Relaxed structures: P63/mmc Lu(0001) on R-3m Y2C(0001)

13 cells of Lu(0001) on 12 of Y2C(0001), with [2-750] along [10-10]; the film is strained by −0.9% and −0.9% in the plane and +0.6% along its normal. The learned potential PET-MAD placed the film on the substrate, for up to three pairs of terminations. DFT then relaxed up to 6 Å on each side of the interface, with the rest of the substrate held and the rest of the film rigid, and the same atoms of each slab alone.

The interface (C24Lu65Y48), relaxed in r2SCAN+rVV10:
137
Lattice="0 12.506 0 -10.8306 -6.253 0 0 0 35.84" pbc="T T F"
Y -10.813 -4.156 6.568
Y -7.203 -4.156 6.568
Y -9.008 -1.03 6.568
Y -5.398 -1.03 6.568
Y -1.788 -1.03 6.568
Y -10.813 2.097 6.568
Y -7.203 2.097 6.568
Y -3.593 2.097 6.568
Y -9.008 5.223 6.568
Y -5.398 5.223 6.568
Y -1.788 5.223 6.568
Y -3.593 8.35 6.568
C -9.011 -5.197 7.862
C -10.816 -2.07 7.862
C -7.206 -2.07 7.862
C -3.596 -2.07 7.862
C -9.011 1.056 7.862
C -5.401 1.056 7.862
C -1.791 1.056 7.862
C -10.816 4.183 7.862
C -7.206 4.183 7.862
C -3.596 4.183 7.862
C -5.401 7.309 7.862
C -1.791 7.309 7.862
Y -10.811 -6.24 9.247
Y -9.006 -3.114 9.247
Y -5.396 -3.114 9.247
Y -10.811 0.013 9.247
Y -7.201 0.013 9.247
Y -3.59 0.013 9.247
Y -9.006 3.139 9.247
Y -5.396 3.139 9.247
Y -1.785 3.139 9.247
Y -7.201 6.266 9.247
Y -3.59 6.266 9.247
Y -1.785 9.392 9.247
Y -9.026 -5.207 12.614
Y -10.825 -2.086 12.61
Y -7.221 -2.082 12.614
Y -3.621 -2.084 12.614
Y -5.418 1.049 12.62
Y -1.806 1.043 12.619
Y -9.024 1.05 12.604
Y -7.222 4.18 12.614
Y -3.61 4.17 12.616
Y -5.42 7.297 12.613
Y -1.808 7.293 12.602
Y -0.007 10.429 12.607
C -9.033 3.136 13.947
C -0.001 6.256 13.943
C -1.817 9.38 13.947
C -9.028 -3.124 13.951
C -5.425 -3.127 13.953
C -7.227 0.007 13.96
C -3.619 0.001 13.972
C -0.003 0.002 13.959
C -5.419 3.137 13.966
C -1.803 3.126 13.962
C -7.225 6.26 13.953
C -3.612 6.254 13.953
Y -10.821 -4.163 15.314
Y -7.219 -4.168 15.312
Y -1.824 -1.051 15.306
Y -9.011 -1.026 15.299
Y -5.42 -1.044 15.315
Y -7.229 2.108 15.304
Y -3.61 2.086 15.315
Y -9.046 5.222 15.306
Y -5.42 5.21 15.314
Y -1.787 5.201 15.296
Y -3.615 8.313 15.299
Y -0.01 8.342 15.28
Lu -3.979 0.056 18.526
Lu -1.58 2.476 18.54
Lu -4.881 3.387 18.532
Lu -9.023 -4.79 18.575
Lu -6.545 -2.368 18.566
Lu -9.955 -1.432 18.596
Lu -7.356 0.905 18.567
Lu -10.667 1.945 18.634
Lu -8.127 4.301 18.581
Lu -2.424 5.877 18.594
Lu -5.682 6.826 18.573
Lu -3.138 9.274 18.585
Lu -0.606 11.604 18.573
Lu -10.428 -3.344 21.306
Lu -4.588 -1.864 21.305
Lu -7.941 -0.935 21.313
Lu -2.07 0.518 21.307
Lu -5.413 1.482 21.309
Lu -8.729 2.429 21.324
Lu -2.923 3.903 21.311
Lu -6.225 4.866 21.303
Lu -9.547 5.797 21.309
Lu -0.433 6.296 21.33
Lu -3.748 7.299 21.317
Lu -7.084 8.227 21.295
Lu -1.226 9.671 21.325
Lu -9.033 -4.76 24.026
Lu -6.534 -2.355 24.026
Lu -9.866 -1.393 24.026
Lu -4.035 0.05 24.026
Lu -7.367 1.012 24.026
Lu -10.7 1.974 24.026
Lu -1.535 2.455 24.026
Lu -4.868 3.417 24.026
Lu -8.2 4.379 24.026
Lu -2.368 5.822 24.026
Lu -5.701 6.784 24.026
Lu -3.201 9.189 24.026
Lu -0.702 11.594 24.026
Lu -10.424 -3.316 26.755
Lu -4.592 -1.873 26.755
Lu -7.924 -0.911 26.755
Lu -2.092 0.532 26.755
Lu -5.425 1.494 26.755
Lu -8.758 2.456 26.755
Lu -2.926 3.899 26.755
Lu -6.258 4.861 26.755
Lu -9.591 5.823 26.755
Lu -0.426 6.304 26.755
Lu -3.759 7.266 26.755
Lu -7.091 8.228 26.755
Lu -1.259 9.671 26.755
Lu -9.043 -4.771 29.401
Lu -6.544 -2.366 29.401
Lu -9.876 -1.404 29.401
Lu -4.044 0.039 29.401
Lu -7.377 1.001 29.401
Lu -10.709 1.963 29.401
Lu -1.545 2.444 29.401
Lu -4.878 3.406 29.401
Lu -8.21 4.368 29.401
Lu -2.378 5.811 29.401
Lu -5.711 6.773 29.401
Lu -3.211 9.178 29.401
Lu -0.712 11.583 29.401

The strained slab of P63/mmc Lu(0001) alone (Lu65), relaxed in r2SCAN+rVV10:
65
Lattice="0 12.506 0 -10.8306 -6.253 0 0 0 24" pbc="T T F"
Lu -9.015 -4.766 6.514
Lu -6.515 -2.361 6.514
Lu -9.848 -1.399 6.514
Lu -4.016 0.044 6.514
Lu -7.348 1.006 6.514
Lu -10.681 1.968 6.514
Lu -1.516 2.449 6.514
Lu -4.849 3.411 6.514
Lu -8.181 4.373 6.514
Lu -2.35 5.816 6.514
Lu -5.682 6.778 6.514
Lu -3.183 9.183 6.514
Lu -0.683 11.588 6.514
Lu -10.407 -3.319 9.241
Lu -4.575 -1.876 9.241
Lu -7.907 -0.914 9.241
Lu -2.075 0.529 9.241
Lu -5.408 1.491 9.241
Lu -8.74 2.453 9.241
Lu -2.909 3.896 9.241
Lu -6.241 4.858 9.241
Lu -9.573 5.82 9.241
Lu -0.409 6.301 9.241
Lu -3.742 7.263 9.241
Lu -7.074 8.225 9.241
Lu -1.242 9.668 9.241
Lu -9.014 -4.768 12
Lu -6.515 -2.363 12
Lu -9.847 -1.401 12
Lu -4.015 0.042 12
Lu -7.348 1.004 12
Lu -10.68 1.966 12
Lu -1.516 2.447 12
Lu -4.848 3.409 12
Lu -8.181 4.371 12
Lu -2.349 5.814 12
Lu -5.682 6.776 12
Lu -3.182 9.181 12
Lu -0.683 11.586 12
Lu -10.405 -3.324 14.728
Lu -4.573 -1.881 14.728
Lu -7.905 -0.919 14.728
Lu -2.073 0.524 14.728
Lu -5.406 1.486 14.728
Lu -8.738 2.448 14.728
Lu -2.906 3.891 14.728
Lu -6.239 4.853 14.728
Lu -9.571 5.815 14.728
Lu -0.407 6.296 14.728
Lu -3.74 7.258 14.728
Lu -7.072 8.22 14.728
Lu -1.24 9.663 14.728
Lu -9.024 -4.779 17.375
Lu -6.525 -2.374 17.375
Lu -9.857 -1.412 17.375
Lu -4.025 0.031 17.375
Lu -7.358 0.993 17.375
Lu -10.69 1.955 17.375
Lu -1.526 2.436 17.375
Lu -4.858 3.398 17.375
Lu -8.191 4.36 17.375
Lu -2.359 5.803 17.375
Lu -5.691 6.765 17.375
Lu -3.192 9.17 17.375
Lu -0.693 11.575 17.375
